Relaxed structures: amorphous Zr57Ti37Ta6 oxide

A learned potential made each cell by melting and quenching, and DFT then relaxed it at 0 K.

A cell of the glass, with its volume free (O67Ta2Ti12Zr19), relaxed in r2SCAN+rVV10:
100
Lattice="10.626 0 0 0 10.626 0 0 0 10.626" pbc="T T T"
O 1.885 0.519 0.045
O 7.278 2.23 0.449
Ta 2.463 4.863 0.526
O 9.968 0.395 0.947
O 8.774 7.022 0.988
Ti 0.543 1.782 1.073
O 6.022 7.545 1.111
O 3.302 8.683 1.329
Zr 3.451 0.149 1.398
O 0.712 5.7 1.466
O 5.66 0.15 1.666
O 3.933 2.06 1.778
O 3.572 5.985 1.792
O 1.692 3.469 1.868
Zr 7.757 3.33 2.047
Zr 1.79 7.474 2.025
O 0.195 8.588 2.033
O 6.263 4.678 2.104
O 9.882 2.645 2.249
O 1.445 0.862 2.53
O 8.921 4.953 2.528
Zr 5.629 6.364 2.8
Ti 9.036 6.794 2.811
O 8.228 0.191 2.92
Zr 10.122 10.244 2.918
Zr 0.15 4.293 3.224
Zr 2.818 2.353 3.333
O 3.834 0.122 3.616
Zr 6.402 0.156 3.598
O 6.758 2.409 3.62
O 7.468 6.635 3.745
O 6.17 8.723 3.748
O 10.599 6.31 3.783
O 9.148 8.465 3.929
O 2.204 7.758 3.98
O 4.47 6.183 4.421
O 4.237 3.254 4.462
O 1.741 3.91 4.468
O 0.713 9.897 4.562
O 9.633 3.801 4.936
Ti 7.463 8.237 4.974
Zr 0.296 7.873 5.101
O 2.371 1.465 5.335
Ta 6.015 3.126 5.318
Ti 3.793 0.046 5.424
Ti 3.419 7.232 5.379
O 7.557 10.029 5.395
O 5.435 0.942 5.5
O 6.788 4.771 5.645
O 4.281 8.841 5.692
O 9.884 1.183 5.926
Zr 2.696 3.33 6.199
O 9.104 7.028 6.231
Ti 0.708 0.144 6.277
O 7.476 2.279 6.294
O 1.672 6.918 6.291
Ti 9.46 2.925 6.413
O 6.572 7.532 6.533
O 10.542 9.108 6.664
O 4.722 3.325 6.822
O 2.525 10.201 6.822
Zr 7.232 0.369 7.14
O 0.654 3.12 7.138
O 4.014 6.728 7.134
Zr 7.769 5.838 7.163
Ti 5.144 8.289 7.565
O 5.545 10.057 7.706
O 8.767 4.136 7.798
O 2.618 4.529 7.889
O 8.543 9.712 7.986
O 2.85 1.969 8.128
O 0.543 0.434 8.246
Ti 9.996 8.204 8.239
Zr 2.194 6.774 8.307
O 0.106 6.441 8.503
O 8.349 1.639 8.556
O 6.423 4.62 8.655
O 1.216 8.609 8.685
Ti 1.418 2.955 8.824
Zr 4.495 3.72 8.802
O 3.592 8.432 8.886
Zr 2.51 10.345 8.863
O 8.404 6.831 8.982
O 5.819 2.182 9.175
O 5.934 7.725 9.202
Ti 7.572 3.278 9.254
Zr 9.54 0.313 9.535
O 0.963 4.568 9.891
O 4.063 5.498 9.903
O 0.052 2.252 9.971
O 9.633 8.852 9.964
O 4.336 0.086 10.126
O 3.009 3.26 10.237
Zr 9.888 5.738 10.267
Zr 7.579 8.164 10.334
O 7.361 10.217 10.251
O 8.574 4.28 10.514
O 2.149 6.832 10.5
Ti 6.05 0.785 10.597
Zr 4.322 7.436 10.584

A cell of the glass, with its volume free (O67Ta2Ti12Zr19), relaxed in r2SCAN+rVV10:
100
Lattice="10.5029 0 0 0 10.5029 0 0 0 10.5029" pbc="T T T"
O 4.59 7.91 0.043
Ti 3.373 2.979 0.06
O 10.129 3.97 0.205
Zr 4.913 5.639 0.207
O 4.65 1.628 0.365
O 9.151 1.798 0.589
Zr 2.49 7.781 0.61
O 0.838 6.542 0.653
Zr 5.197 9.933 0.723
Ta 7.492 7.496 0.803
O 3.006 9.862 0.776
Ta 8.594 10.441 0.875
O 7.265 3.597 1.057
O 8.845 6.024 1.058
O 6.735 0.801 1.197
O 2.088 3.726 1.292
O 4.598 3.955 1.385
O 8.986 8.523 1.639
O 6.395 6.061 1.731
O 3.416 6.198 1.667
Ti 5.717 2.372 1.771
Zr 0.249 2.782 1.795
O 1.181 1.081 1.966
O 6.349 8.536 2.059
O 1.337 8.507 2.183
Ti 7.764 4.895 2.412
Zr 10.3 7.08 2.382
O 9.016 0.324 2.708
O 4.204 1.922 2.761
Ti 2.666 4.874 2.775
O 4.434 9.859 2.889
Zr 2.213 10.215 2.89
O 9.423 3.86 3.031
O 8.503 6.332 3.42
O 1.278 5.998 3.498
O 6.537 1.689 3.615
O 1.432 3.364 3.709
O 6.617 4.357 3.831
Ti 5.704 8.622 3.815
Ti 4.827 0.952 4.194
O 3.715 4.644 4.24
Ti 9.461 9.952 4.213
O 10.109 8.097 4.28
O 0.629 0.021 4.372
O 5.046 7.142 4.435
O 7.537 8.714 4.577
O 2.947 0.898 4.683
O 2.387 8.669 4.725
Ti 6.805 2.987 4.958
Zr 10.38 4.001 4.985
Ti 8.579 7.073 5.132
O 5.449 9.927 5.197
O 4.876 2.437 5.365
Zr 2.795 3.047 5.406
Zr 1.386 7.068 5.514
O 8.748 0.329 5.626
O 8.606 3.037 5.599
O 9.927 5.889 5.631
Zr 5.078 5.612 5.798
O 7.154 6.208 5.901
O 1.605 4.789 6.003
Zr 1.963 10.165 6.108
O 0.805 2.414 6.156
Zr 7.127 9.685 6.467
O 6.316 3.942 6.572
O 3.199 6.789 6.678
O 0.68 8.585 6.681
O 6.534 1.229 6.785
O 3.832 4.231 6.888
O 8.63 8.043 6.89
Zr 8.466 1.752 7.285
O 3.168 1.857 7.273
O 3.302 9.445 7.363
Zr 5.156 2.692 7.658
O 5.408 6.217 7.71
O 6.243 8.499 7.803
Ti 2.464 5.384 7.89
O 1.054 0.207 8.019
Zr 7.454 6.594 7.969
O 8.548 10.377 8.035
O 0.826 6.202 8.068
Zr 1.227 2.272 8.196
Zr 4.333 7.977 8.301
Zr 10.042 9.029 8.385
O 9.766 2.551 8.573
O 8.465 4.912 8.839
O 7.163 2.51 8.857
O 1.978 3.955 9.031
O 4.509 10.082 9.271
Ti 2.668 10.279 9.305
O 4.602 3.846 9.403
O 3.303 6.284 9.359
O 9.029 7.456 9.386
O 1.841 8.606 9.358
Zr 10.199 5.708 9.687
O 2.268 1.555 9.882
O 6.613 6.52 9.859
Ti 8.408 3.22 10.005
O 9.985 9.967 10.216
O 7.227 9.255 10.412

A cell of the glass, with its volume free (O69Ta2Ti13Zr19), relaxed in r2SCAN+rVV10:
103
Lattice="10.7797 0 0 0 10.7797 0 0 0 10.7797" pbc="T T T"
O 3.259 7.989 0.039
O 0.197 2.83 0.252
Ti 6.924 4.113 0.297
O 6.477 5.923 0.365
Zr 6.57 10.127 0.353
Ti 9.558 10.147 0.455
O 0.767 7.577 0.795
O 4.619 10.69 0.793
O 8.986 6.727 0.927
Zr 1.57 1.324 1.012
O 5.712 3.069 1.002
Zr 2.237 6.048 0.984
O 5.552 8.278 1.137
O 2.079 10.01 1.142
O 8.414 3.727 1.174
O 8.23 9.192 1.27
Ta 3.691 9.068 1.633
O 10.486 0.284 1.816
O 0.294 5.264 1.794
Zr 7.174 7.089 2.052
Zr 4.984 1.649 2.243
Zr 10.149 3.57 2.239
O 6.648 0.369 2.305
O 1.253 2.791 2.486
Zr 10.401 7.111 2.496
O 3.058 1.151 2.578
O 2.738 7.737 2.639
O 2.786 5.236 2.717
O 6.013 5.822 2.947
O 4.417 3.358 3.314
O 4.495 9.653 3.302
O 8.663 6.684 3.472
Ti 10.177 0.103 3.619
Ti 2.566 3.5 3.616
O 10.1 8.851 3.641
O 9.585 1.936 3.723
O 6.892 8.455 3.754
Ti 6.316 10.21 3.918
O 7.575 3.841 3.99
O 0.662 6.532 4.171
O 1.017 0.003 4.253
O 5.131 1.01 4.309
O 10.32 4.246 4.297
Zr 2.993 0.12 4.437
Zr 5.727 4.562 4.425
O 8.456 10.436 4.466
Zr 2.653 6.813 4.562
Zr 8.642 8.199 4.924
O 2.407 2.183 4.971
Ti 8.795 3.136 5.021
O 2.16 4.579 5.126
O 4.459 6.1 5.193
O 2.956 8.836 5.351
Ta 0.145 5.395 5.804
O 6.408 10.281 5.784
O 7.561 1.952 5.864
O 4.824 3.098 5.899
O 9.594 6.717 6.03
Ti 8.452 0.285 6.247
O 3.46 0.451 6.349
O 6.621 5.194 6.278
O 1.654 6.64 6.45
O 10.132 0.779 6.543
Zr 5.487 1.266 6.487
O 9.281 4.208 6.556
Zr 2.915 3.111 6.747
O 6.124 7.808 6.723
O 8.454 9.235 6.828
Ti 5.142 6.168 6.985
Zr 3.235 9.405 7.309
O 0.964 4.473 7.521
O 3.738 4.874 7.478
Ti 6.673 9.195 7.642
O 1.253 9.938 7.843
O 5.098 10.23 7.833
O 7.388 0.578 7.876
Zr 7.961 5.192 7.929
O 4.285 2.038 8.134
O 3.886 7.463 8.112
Ti 0.356 0.751 8.18
O 1.467 2.133 8.172
Zr 2.26 5.942 8.4
O 6.043 5.884 8.622
O 8.606 6.888 8.629
O 9.641 2.051 8.815
O 1.056 7.474 8.955
Ti 7.834 1.704 9.222
O 7.242 3.488 9.258
Ti 0.136 3.558 9.336
O 9.523 4.694 9.346
O 3.143 10.225 9.346
O 6.437 8.774 9.503
Ti 4.206 0.953 9.61
O 6.077 1.034 9.978
Zr 10.065 6.703 9.987
Zr 5.115 7.049 10.041
O 10.053 8.893 10.047
Zr 1.448 9.155 10.02
O 0.49 0.292 10.12
O 1.117 5.155 10.052
O 3.61 5.645 10.261
O 8.337 0.511 10.58
O 3.124 1.932 10.713

A cell of the glass, with its volume free (O67Ta2Ti12Zr19), relaxed in r2SCAN+rVV10:
100
Lattice="10.7596 0 0 0 10.7596 0 0 0 10.7596" pbc="T T T"
O 3.36 1.508 0.09
Zr 7.241 9.832 0.197
O 1.664 6.819 0.401
O 6.18 2.832 0.567
O 6.061 8.114 0.911
Zr 10.758 7.947 1.137
O 8.648 8.446 1.076
Ta 9.962 4.269 1.277
Zr 5.138 1.372 1.449
O 4.261 6.261 1.387
O 1.627 9.317 1.378
O 9.642 6.086 1.547
O 1.006 3.551 1.605
Zr 2.55 5.076 1.636
Ti 7.587 7.061 1.636
Zr 3.294 8.209 1.613
Zr 2.083 0.547 1.742
O 3.953 10.185 2.032
O 6.626 10.695 2.081
O 3.488 1.928 2.621
O 6.734 5.385 2.598
O 8.987 3.616 2.768
O 2.046 6.828 2.828
O 10.422 8.513 2.987
O 6.125 2.497 3.092
O 0.896 0.459 3.214
O 3.714 4.544 3.246
O 7.02 7.938 3.245
O 4.371 8.01 3.413
Ti 7.225 3.822 3.519
Zr 5.577 9.657 3.455
Zr 5.067 6.086 3.753
O 0.636 4.852 4.12
Zr 4.307 2.729 4.374
Zr 0.196 9.694 4.401
O 4.844 0.546 4.452
Ti 1.774 6.214 4.541
O 8.698 6.013 4.556
O 9.544 0.43 4.779
O 5.901 4.33 4.84
Ti 9.784 4.666 5.006
O 2.121 9.602 5.137
O 8.297 3.352 5.245
Zr 7.782 7.876 5.178
O 3.451 6.088 5.335
O 6.521 9.619 5.335
O 0.77 7.305 5.449
O 5.91 6.897 5.53
O 2.712 2.975 5.57
O 9.504 8.773 5.665
O 0 2.82 5.824
Ta 9.327 1.586 6.148
Ti 5.679 0.421 6.177
O 5.234 2.275 6.218
O 7.404 1.329 6.405
O 9.997 5.22 6.735
Ti 1.584 2.445 6.831
Zr 6.758 3.56 6.847
Ti 2.445 9.795 6.84
O 3.962 0.109 7.003
Zr 4.533 6.669 7.011
O 1.236 0.69 7.064
O 8.13 7.25 7.083
Zr 10.287 7.352 7.125
O 5.021 4.656 7.372
O 3.276 8.213 7.441
O 0.772 8.997 7.663
O 9.463 0.421 7.755
O 8.679 2.804 7.83
O 6.138 0.125 8.11
O 0.974 6.451 8.212
O 0.61 3.088 8.347
O 7.536 4.896 8.409
Ti 7.661 1.127 8.513
O 3.094 2.591 8.48
Zr 9.723 4.495 8.671
O 3.304 5.951 8.7
O 5.728 7.129 8.674
O 6.335 2.615 8.785
Ti 3.976 4.334 8.89
Ti 7.697 7.008 8.857
Zr 0.311 10.59 9.027
Zr 4.158 0.655 9.078
O 9.455 6.516 9.123
O 2.458 10.26 9.065
Zr 2.007 7.756 9.185
O 7.707 8.738 9.364
O 8.283 0.618 10.118
Zr 1.586 2.855 10.147
Ti 6.857 3.961 10.138
O 5.265 4.917 10.058
O 0.149 8.887 10.058
O 0.226 4.461 10.303
O 3.827 8.112 10.361
O 5.465 0.094 10.539
Ti 5.219 6.827 10.476
O 0.748 1.052 10.679
O 8.688 3.798 10.665
O 3 4.192 10.655
O 7.184 6.16 10.748

A cell of the glass, with its volume free (O67Ta2Ti12Zr19), relaxed in r2SCAN+rVV10:
100
Lattice="10.5361 0 0 0 10.5361 0 0 0 10.5361" pbc="T T T"
O 5.038 8.157 0.146
O 7.672 1.509 0.346
O 9.038 4.193 0.306
O 3.402 5.899 0.419
Ta 9.671 6.052 0.421
O 4.081 3.132 0.599
O 2.157 0.266 0.74
Zr 0.928 9.212 0.814
O 6.576 3.473 1.23
O 8.056 6.613 1.241
Zr 3.711 1.25 1.64
Ti 8.311 2.95 1.632
O 0.574 5.222 1.572
O 10.29 7.652 1.598
O 9.991 1.948 1.724
Zr 5.014 4.665 1.824
O 1.847 2.613 1.896
O 2.759 8.109 1.931
O 5.093 10.066 1.871
Ti 2.157 6.122 2.097
Ti 4.791 8.248 2.174
Ti 8.577 8.172 2.212
O 8.543 10.059 2.183
O 5.502 6.524 2.26
Ti 0.416 3.367 2.811
O 3.206 4.923 2.818
O 6.758 8.442 2.888
O 0.527 9.845 2.866
Zr 6.675 0.082 2.98
O 9.01 3.976 2.961
O 5.08 1.663 3.154
O 7.839 1.767 3.325
O 2.914 0.252 3.372
Ti 9.768 0.526 3.384
O 6.172 4.539 3.609
O 1.404 6.808 3.659
O 8.834 7.391 3.825
O 4.326 8.36 3.937
Zr 6.897 6.45 3.989
Zr 2.167 8.82 3.998
O 0.273 1.934 4.114
O 0.585 4.36 4.431
Zr 7.513 3.439 4.841
Zr 4.2 0.74 4.86
Zr 10.309 6.303 4.88
O 6.04 10.146 4.927
O 9.029 10.37 4.96
O 8.403 5.283 5.109
O 0.513 8.506 5.194
O 6.186 6.958 5.705
O 3.109 9.642 5.672
O 5.684 1.993 5.756
O 2.816 4.045 5.8
O 3.34 7.111 5.823
Zr 1.07 2.74 5.868
O 8.315 2.176 6.12
O 3.066 1.761 6.196
Zr 4.926 8.457 6.163
O 6.124 4.254 6.325
O 0.781 0.68 6.367
Ti 10.267 9.694 6.396
Zr 7.234 0.583 6.558
Ti 4.478 3.245 6.638
Ti 2.686 5.731 6.606
O 0.83 6.1 6.571
O 9.44 7.878 7.046
O 10.484 3.56 7.223
O 4.684 10.364 7.333
O 6.737 9.083 7.373
Zr 2.53 0.073 7.612
O 4.144 4.946 7.595
O 1.1 9.118 7.748
O 8.952 10.321 7.773
Zr 6.185 5.435 8
O 4.779 7.451 8.141
Zr 0.515 7.25 8.322
O 4.494 2.721 8.387
Ti 8.18 8.326 8.385
O 6.831 1.082 8.525
O 2.412 6.191 8.502
O 7.572 3.838 8.559
O 7.494 6.727 8.636
Ti 9.4 3.782 8.718
O 1.944 1.391 8.871
O 10.116 5.51 9.105
O 3.357 9.387 9.206
Zr 5.518 9.898 9.21
O 9.704 2.096 9.333
Zr 3.282 4.285 9.526
Ti 8.606 0.491 9.626
Ta 3.565 7.54 9.652
O 9.619 7.79 9.733
O 5.47 4.779 9.807
Zr 6.067 2.628 9.883
O 1.473 3.708 9.883
O 7.511 9.458 9.881
O 1.608 7.725 10.136
O 4.975 0.905 10.385
O 10.213 10.45 10.414
Zr 0.924 1.856 10.528

A cell of the glass, with its volume free (O69Ta2Ti13Zr19), relaxed in r2SCAN+rVV10:
103
Lattice="10.8532 0 0 0 10.8532 0 0 0 10.8532" pbc="T T T"
O 5.106 9.236 0.036
Zr 10.577 9.453 0.028
O 3.833 3.603 0.072
Zr 0.478 5.692 0.101
O 6.983 0.056 0.201
O 9.257 5.961 0.423
O 6.801 7.6 0.431
O 3.883 0.594 0.469
Zr 8.82 1.239 0.603
O 4.87 5.92 0.57
O 7.084 2.65 0.722
O 1.245 1.078 1.088
O 1.493 4.023 1.211
O 9.885 2.784 1.426
Ti 3.373 4.966 1.352
Ta 5.425 10.763 1.461
O 9.456 10.322 1.625
O 7.439 5.083 1.673
Zr 4.964 7.721 1.694
O 0.854 9.156 1.939
O 2.953 6.86 2.031
Ti 0.735 2.618 2.14
O 0.164 6.334 2.165
O 3.968 9.568 2.172
Ti 9.131 5.996 2.322
O 6.453 9.391 2.323
Ti 7.7 3.417 2.49
Zr 2.31 10.682 2.602
O 8.029 1.525 2.701
O 2.577 1.995 2.766
O 5.346 1.15 2.889
O 3.826 4.341 2.924
Ti 1.536 7.506 3.046
O 8.584 7.535 2.992
Ti 10.088 9.842 3.336
O 9.034 4.453 3.521
O 5.642 7.165 3.46
O 6.322 3.472 3.662
O 0.471 0.297 3.803
Zr 4.138 2.596 3.886
O 0.534 2.955 3.975
O 2.398 8.908 3.963
Zr 7.071 8.395 4.077
O 8.513 10.134 4.207
Zr 7.058 0.873 4.38
O 10.708 8.346 4.362
O 3.065 0.441 4.486
O 1.592 6.431 4.573
O 5.883 10.047 4.777
Ti 1.374 1.466 5.2
O 8.255 2.45 5.289
Zr 10.164 3.884 5.31
O 5.431 1.955 5.416
O 2.891 2.681 5.676
Zr 6.665 3.879 5.721
Ti 0.41 7.223 5.699
O 9.85 5.912 5.765
Zr 3.036 9.635 5.768
O 4.672 4.651 5.869
O 7.05 5.695 6.148
O 7.029 8.197 6.161
O 4.531 8.38 6.321
O 0.02 2.097 6.357
O 1.034 4.558 6.449
O 1.646 0.215 6.545
O 7.216 0.362 6.543
O 1.674 8.379 6.622
Ti 2.796 4.495 6.655
Ti 6.137 9.706 6.654
Zr 5.346 6.6 6.765
O 4.4 10.753 7.135
O 9.055 3.879 7.154
Zr 8.525 1.737 7.329
Zr 4.57 1.949 7.292
O 6.444 2.859 7.538
O 3.288 6.017 7.571
O 9.645 0.257 7.692
O 10.835 7.119 7.673
Ta 9.628 5.613 7.863
O 3.487 3.527 8.169
Zr 0.591 0.847 8.318
Ti 1.451 8.132 8.579
O 6.212 9.522 8.611
O 5.56 6.528 8.726
O 8.213 6.242 8.823
O 3.159 8.619 8.949
O 2.7 0.735 8.998
O 0.757 9.706 9.001
O 5.227 1.393 9.195
O 10.642 4.923 9.241
Zr 4.224 10.242 9.316
O 8.235 2.016 9.394
O 0.964 2.499 9.391
Zr 4.12 5.217 9.403
O 6.121 4.301 9.713
Ti 6.536 2.556 9.796
O 8.809 8.918 10.124
O 10.246 0.495 10.239
Ti 7.055 9.156 10.222
O 0.627 7.613 10.293
O 2.46 5.744 10.37
Zr 2.495 2.092 10.541
Zr 7.22 5.824 10.57
